Relaxed structures: Pbcn Mo2C(101) on P63/mmc MoTe2(0001)

1 cell of Mo2C(101) on 4 of MoTe2(0001), with [010] along [1-100]; the film is strained by +1.6% and +0.9% in the plane and −0.9% along its normal. The learned potential PET-MAD placed the film on the substrate, for up to three pairs of terminations. DFT then relaxed up to 6 Å on each side of the interface, with the rest of the substrate held and the rest of the film rigid, and the same atoms of each slab alone.

The interface (14 C, 44 Mo and 32 Te atoms), relaxed in r2SCAN+rVV10:
90
Lattice="0 6.1415 0 -7.0916 0 0 0 0 51.2" pbc="T T F"
Te -5.324 1.024 6.521
Te -1.778 1.024 6.521
Te -3.551 4.094 6.521
Te -0.005 4.094 6.521
Mo -3.553 2.048 8.31
Mo -0.007 2.048 8.31
Mo -5.326 5.119 8.31
Mo -1.78 5.119 8.31
Te -5.325 1.024 10.104
Te -1.779 1.024 10.104
Te -3.552 4.094 10.104
Te -0.006 4.094 10.104
Te -3.546 2.047 13.582
Te 0 2.047 13.582
Te -5.319 5.118 13.582
Te -1.773 5.118 13.582
Mo -5.319 1.024 15.377
Mo -1.773 1.024 15.377
Mo -3.546 4.094 15.377
Mo 0 4.094 15.377
Te -3.546 2.047 17.173
Te 0 2.047 17.173
Te -5.319 5.118 17.173
Te -1.773 5.118 17.173
Te -5.319 1.024 20.702
Te -1.773 1.024 20.702
Te -3.546 4.094 20.702
Te 0 4.094 20.702
Mo -3.546 2.047 22.497
Mo 0 2.047 22.497
Mo -5.319 5.118 22.497
Mo -1.773 5.118 22.497
Te -5.319 1.024 24.292
Te -1.773 1.024 24.292
Te -3.546 4.094 24.292
Te 0 4.094 24.292
Te -3.521 2.091 27.69
Te -5.263 5.1 27.84
Te -1.73 5.137 27.781
Te -0.048 2.095 27.863
Mo -5.197 1.094 29.513
Mo -1.948 0.989 29.593
Mo -3.414 4.021 29.606
Mo -0.013 4.213 29.636
Te -0.029 1.994 31.179
Te -5.166 5.211 31.33
Te -3.614 2.066 31.47
Te -1.802 5.174 31.559
Mo -6.927 3.902 33.04
Mo -4.737 5.221 34.03
Mo -4.632 2.208 34.135
C -3.287 3.791 34.149
C -6.745 2.273 34.236
Mo -1.761 5.172 34.502
Mo -1.738 2.396 34.683
Mo -6.577 0.82 35.688
Mo -6.595 3.859 35.724
C -1.592 0.665 35.88
C -5.142 5.366 36.019
Mo -3.686 0.755 36.201
Mo -3.686 3.809 36.277
Mo -1.452 2.231 37.387
Mo -1.472 5.327 37.378
C -3.545 2.223 37.719
C -0.029 3.793 37.734
Mo -5.658 2.243 37.983
Mo -5.63 5.287 38.028
Mo -3.421 3.797 39.148
Mo -3.408 0.713 39.178
C -5.5 0.726 39.442
C -1.95 5.307 39.444
Mo -0.5 0.731 39.7
Mo -0.49 3.799 39.74
Mo -5.36 5.295 40.843
Mo -5.344 2.196 40.919
C -0.348 2.247 41.183
C -3.919 3.773 41.171
Mo -2.428 2.259 41.439
Mo -2.471 5.308 41.457
Mo -0.162 0.726 42.669
Mo -0.138 3.835 42.666
C -2.287 0.695 42.9
C -5.812 5.343 42.979
Mo -4.403 0.7 43.059
Mo -4.34 3.855 43.182
Mo -2.036 5.089 44.09
Mo -2.323 2.263 44.211
C -4.36 2.182 44.541
Mo -6.409 2.249 44.566
C -0.776 3.638 44.762

The strained slab of Pbcn Mo2C(101) alone (14 C and 28 Mo atoms), relaxed in r2SCAN+rVV10:
42
Lattice="0 6.1415 0 -7.0916 0 0 0 0 25.6" pbc="T T F"
Mo -6.832 4.206 7.014
C -3.198 3.748 7.731
C -6.763 2.324 7.822
Mo -4.646 5.212 7.832
Mo -4.641 2.276 8.006
Mo -1.71 2.411 8.416
Mo -1.751 5.126 8.462
Mo -6.569 0.797 9.335
Mo -6.57 3.843 9.485
C -1.561 0.726 9.691
C -5.095 5.378 9.778
Mo -3.674 0.815 9.944
Mo -3.651 3.81 10.047
Mo -1.43 2.247 11.192
Mo -1.419 5.353 11.169
C -3.521 2.244 11.487
C 0 3.813 11.519
Mo -5.623 2.256 11.766
Mo -5.618 5.327 11.787
Mo -3.388 3.821 12.928
Mo -3.375 0.737 12.958
C -5.467 0.75 13.222
C -1.916 5.331 13.223
Mo -0.467 0.754 13.48
Mo -0.457 3.823 13.52
Mo -5.327 5.319 14.623
Mo -5.311 2.219 14.699
C -0.315 2.271 14.963
C -3.886 3.797 14.951
Mo -2.395 2.282 15.219
Mo -2.438 5.332 15.237
Mo -0.129 0.75 16.449
Mo -0.105 3.859 16.446
C -2.254 0.719 16.68
Mo -4.37 0.724 16.839
C -5.779 5.367 16.759
Mo -4.307 3.879 16.962
Mo -2.003 5.113 17.87
Mo -2.29 2.287 17.991
C -4.327 2.206 18.321
Mo -6.376 2.272 18.345
C -0.743 3.662 18.541

The interface (14 C, 44 Mo and 32 Te atoms), relaxed in r2SCAN+rVV10:
90
Lattice="0 6.1415 0 -7.0916 0 0 0 0 51.2" pbc="T T F"
Te -5.324 1.024 6.595
Te -1.778 1.024 6.595
Te -3.551 4.094 6.595
Te -0.005 4.094 6.595
Mo -3.553 2.048 8.385
Mo -0.007 2.048 8.385
Mo -5.326 5.119 8.385
Mo -1.78 5.119 8.385
Te -5.325 1.024 10.179
Te -1.779 1.024 10.179
Te -3.552 4.094 10.179
Te -0.006 4.094 10.179
Te -3.546 2.047 13.657
Te 0 2.047 13.657
Te -5.319 5.118 13.657
Te -1.773 5.118 13.657
Mo -5.319 1.024 15.452
Mo -1.773 1.024 15.452
Mo -3.546 4.094 15.452
Mo 0 4.094 15.452
Te -3.546 2.047 17.247
Te 0 2.047 17.247
Te -5.319 5.118 17.247
Te -1.773 5.118 17.247
Te -5.319 1.024 20.776
Te -1.773 1.024 20.776
Te -3.546 4.094 20.776
Te 0 4.094 20.776
Mo -3.546 2.047 22.572
Mo 0 2.047 22.572
Mo -5.319 5.118 22.572
Mo -1.773 5.118 22.572
Te -5.319 1.024 24.367
Te -1.773 1.024 24.367
Te -3.546 4.094 24.367
Te 0 4.094 24.367
Te -3.554 2.038 27.849
Te -5.316 5.125 27.844
Te -7.022 2.08 27.858
Te -1.711 5.098 27.894
Mo -1.718 1.084 29.599
Mo -3.58 4.1 29.62
Mo -5.311 0.971 29.693
Mo -6.983 4.072 29.713
Te -1.767 5.188 31.335
Te -3.501 2.031 31.366
Te -7.084 2.006 31.488
Te -5.221 5.121 31.584
Mo -3.115 5 33.813
C -1.774 3.483 33.9
C -5.311 2.011 34.058
Mo -3.324 2.032 34.063
Mo -0.227 2.09 34.3
Mo -0.385 4.965 34.565
Mo -5.228 3.663 35.419
Mo -5.192 0.504 35.514
C -0.181 0.579 35.719
C -3.716 5.12 35.764
Mo -2.269 0.518 35.984
Mo -2.255 3.565 36.054
Mo -0.039 2.003 37.248
Mo -0.035 5.091 37.168
C -5.675 3.565 37.444
C -2.127 1.998 37.499
Mo -4.229 2.004 37.77
Mo -4.209 5.061 37.794
Mo -2 3.575 38.924
Mo -1.988 0.491 38.955
C -4.08 0.504 39.219
C -0.529 5.086 39.22
Mo -6.17 0.509 39.477
Mo -6.161 3.577 39.517
Mo -3.914 2.001 40.676
Mo -3.931 5.086 40.651
C -6.018 2.015 40.919
C -2.495 3.566 40.97
Mo -1.009 2.038 41.208
Mo -1.044 5.085 41.241
Mo -5.892 3.538 42.398
Mo -5.857 0.56 42.451
C -0.868 0.519 42.689
C -4.418 5.105 42.681
Mo -2.95 0.511 42.897
Mo -2.914 3.618 43.012
Mo -0.598 4.947 43.89
Mo -0.82 2.142 44.01
Mo -4.893 1.969 44.435
C -2.866 1.988 44.375
Mo -5.1 5.059 44.538
C -6.386 3.45 44.665

The strained slab of Pbcn Mo2C(101) alone (14 C and 28 Mo atoms), relaxed in r2SCAN+rVV10:
42
Lattice="0 6.1415 0 -7.0916 0 0 0 0 24" pbc="T T F"
C -1.735 3.416 6.505
Mo -2.974 5.07 6.68
C -5.297 1.98 6.794
Mo -3.265 2.005 6.833
Mo -0.201 2.12 7.167
Mo -0.414 4.904 7.33
Mo -5.197 3.633 8.208
Mo -5.185 0.497 8.26
C -0.172 0.514 8.498
C -3.691 5.099 8.525
Mo -2.267 0.551 8.781
Mo -2.23 3.526 8.784
Mo -0.011 2.012 9.985
Mo -7.088 5.096 9.962
C -5.641 3.573 10.229
C -2.097 2.013 10.297
Mo -4.2 2.015 10.559
Mo -4.157 5.065 10.558
Mo -1.955 0.493 11.736
Mo -1.968 3.577 11.706
C -4.047 0.506 12
C -0.496 5.087 12.001
Mo -6.138 0.511 12.258
Mo -6.128 3.579 12.298
Mo -3.899 5.087 13.432
Mo -3.881 2.002 13.457
C -5.985 2.016 13.7
C -2.462 3.567 13.751
Mo -0.976 2.04 13.989
Mo -1.011 5.086 14.022
Mo -5.824 0.561 15.232
Mo -5.86 3.54 15.18
C -0.835 0.521 15.47
C -4.385 5.107 15.462
Mo -2.918 0.512 15.678
Mo -2.881 3.619 15.793
Mo -0.566 4.948 16.671
Mo -0.788 2.144 16.791
Mo -4.861 1.97 17.216
C -2.833 1.99 17.156
Mo -5.068 5.061 17.319
C -6.354 3.451 17.446

The interface (14 C, 44 Mo and 32 Te atoms), relaxed in r2SCAN+rVV10:
90
Lattice="0 6.1415 0 -7.0916 0 0 0 0 51.84" pbc="T T F"
Te -5.324 1.024 6.603
Te -1.778 1.024 6.603
Te -3.551 4.094 6.603
Te -0.005 4.094 6.603
Mo -3.553 2.048 8.393
Mo -0.007 2.048 8.393
Mo -5.326 5.119 8.393
Mo -1.78 5.119 8.393
Te -5.325 1.024 10.186
Te -1.779 1.024 10.186
Te -3.552 4.094 10.186
Te -0.006 4.094 10.186
Te -3.546 2.047 13.664
Te 0 2.047 13.664
Te -5.319 5.118 13.664
Te -1.773 5.118 13.664
Mo -5.319 1.024 15.46
Mo -1.773 1.024 15.46
Mo -3.546 4.094 15.46
Mo 0 4.094 15.46
Te -3.546 2.047 17.255
Te 0 2.047 17.255
Te -5.319 5.118 17.255
Te -1.773 5.118 17.255
Te -5.319 1.024 20.784
Te -1.773 1.024 20.784
Te -3.546 4.094 20.784
Te 0 4.094 20.784
Mo -3.546 2.047 22.579
Mo 0 2.047 22.579
Mo -5.319 5.118 22.579
Mo -1.773 5.118 22.579
Te -5.319 1.024 24.375
Te -1.773 1.024 24.375
Te -3.546 4.094 24.375
Te 0 4.094 24.375
Te -3.508 2.066 27.848
Te -7.056 2.038 27.861
Te -5.307 5.116 27.85
Te -1.786 5.142 27.921
Mo -5.255 1.024 29.641
Mo -7.052 4.074 29.647
Mo -1.754 1.104 29.686
Mo -3.6 4.061 29.684
Te -5.366 5.141 31.446
Te -1.764 5.124 31.354
Te -6.986 2.035 31.47
Te -3.549 2.06 31.524
C -0.275 3.765 33.91
C -3.824 5.223 34.009
Mo -1.821 5.122 34.067
Mo -5.85 5.217 34.212
Mo -6.092 2.275 34.261
Mo -3.856 3.535 35.33
Mo -3.789 0.574 35.463
C -5.92 0.597 35.557
C -2.367 2.096 35.577
Mo -0.922 0.606 35.872
Mo -0.9 3.556 35.906
Mo -5.741 2.098 37.055
Mo -5.732 5.225 37.097
C -4.292 3.658 37.334
C -0.739 5.195 37.336
Mo -2.832 5.225 37.612
Mo -2.828 2.162 37.68
Mo -0.59 0.559 38.815
Mo -0.59 3.63 38.787
C -2.685 0.556 39.093
C -6.225 2.117 39.094
Mo -4.776 0.552 39.351
Mo -4.766 3.625 39.391
Mo -2.526 2.118 40.516
Mo -2.533 5.18 40.537
C -1.065 3.636 40.79
C -4.636 5.188 40.81
Mo -6.734 2.107 41.134
Mo -6.728 5.205 41.11
Mo -4.505 3.623 42.245
Mo -4.484 0.465 42.353
C -3.048 2.054 42.515
C -6.594 0.579 42.629
Mo -1.603 3.645 42.793
Mo -1.598 0.483 42.901
Mo -6.41 2.271 43.898
Mo -6.455 5.056 43.887
Mo -3.513 5.181 44.335
Mo -3.488 2.229 44.461
C -4.948 3.667 44.471
C -1.391 5.202 44.452
Mo -1.311 3.355 45.261

The strained slab of Pbcn Mo2C(101) alone (14 C and 28 Mo atoms), relaxed in r2SCAN+rVV10:
42
Lattice="0 6.1415 0 -7.0916 0 0 0 0 25.6" pbc="T T F"
C -0.21 3.821 7.042
Mo -1.782 5.13 7.318
C -3.833 5.24 7.268
Mo -5.85 5.209 7.586
Mo -6.092 2.318 7.692
Mo -3.837 3.556 8.626
Mo -3.778 0.596 8.707
C -5.901 0.595 8.896
C -2.351 2.108 8.857
Mo -0.92 0.602 9.139
Mo -0.928 3.61 9.089
Mo -5.695 2.098 10.348
Mo -5.729 5.208 10.363
C -4.267 3.66 10.625
C -0.736 5.194 10.61
Mo -2.808 5.209 10.916
Mo -2.796 2.167 10.965
Mo -0.577 0.563 12.107
Mo -0.583 3.63 12.06
C -2.668 0.557 12.377
C -6.209 2.118 12.378
Mo -4.759 0.553 12.635
Mo -4.75 3.626 12.675
Mo -2.51 2.118 13.8
Mo -2.516 5.181 13.821
C -1.048 3.636 14.074
C -4.62 5.188 14.094
Mo -6.718 2.107 14.418
Mo -6.711 5.206 14.394
Mo -4.489 3.624 15.529
Mo -4.467 0.466 15.637
C -3.031 2.055 15.799
C -6.577 0.58 15.913
Mo -1.586 3.645 16.077
Mo -1.582 0.483 16.184
Mo -6.394 2.272 17.181
Mo -6.438 5.057 17.171
Mo -3.497 5.182 17.619
Mo -3.472 2.23 17.744
C -1.375 5.203 17.735
C -4.932 3.668 17.754
Mo -1.295 3.356 18.545
